Relaxed surfaces of Sc8C3OS4 (R-3m)

Miller indices refer to the conventional cell with roughly a = 6.8 Å, c = 17.4 Å. A slab's termination, or an adsorbate's site, needn't be the most stable one. Unless it was free, the lattice is the bulk crystal's, which may come from another functional.

A (01-12) slab (9 C, 3 O, 12 S and 24 Sc atoms), relaxed in PBEsol with the first 16 atoms held:
48
Lattice="6.7911 0 0 0 6.9952 0 0 0 27.3471" pbc="T T F"
Sc 1.665 5.464 12.321
Sc 5.127 5.464 12.321
S 0 0.402 12.469
S 3.396 0.402 12.469
C 0 3.9 12.469
O 3.396 3.9 12.469
Sc 1.665 2.336 12.617
Sc 5.127 2.336 12.617
Sc 0 3.819 14.781
Sc 3.396 3.784 14.804
C 1.698 2.252 14.904
C 5.093 2.252 14.904
S 1.698 5.749 14.904
S 5.093 5.749 14.904
Sc 0 0.72 15.004
Sc 3.396 0.684 15.027
S 0 3.738 7.308
S 3.396 3.744 7.375
Sc 1.751 1.765 7.632
Sc 5.04 1.765 7.632
C 3.396 0.275 7.668
O 0 0.254 7.756
Sc 1.72 5.672 7.815
Sc 5.071 5.672 7.815
Sc 0 0.085 9.97
Sc 3.396 0.115 9.96
S 1.696 2.077 10.043
S 5.095 2.077 10.043
C 1.7 5.546 10.009
C 5.092 5.546 10.009
Sc 0 3.999 10.127
Sc 3.396 4.032 10.097
Sc 1.733 2.163 17.208
Sc 5.058 2.163 17.208
S 0 4.071 17.343
S 3.396 4.077 17.341
O 0 0.613 17.367
C 3.396 0.614 17.352
Sc 1.735 6.027 17.446
Sc 5.056 6.027 17.446
Sc 0 0.471 19.587
Sc 3.396 0.506 19.596
C 1.68 5.931 19.633
C 5.111 5.931 19.633
Sc 0 4.424 19.777
Sc 3.396 4.441 19.792
S 1.69 2.418 19.983
S 5.101 2.418 19.983
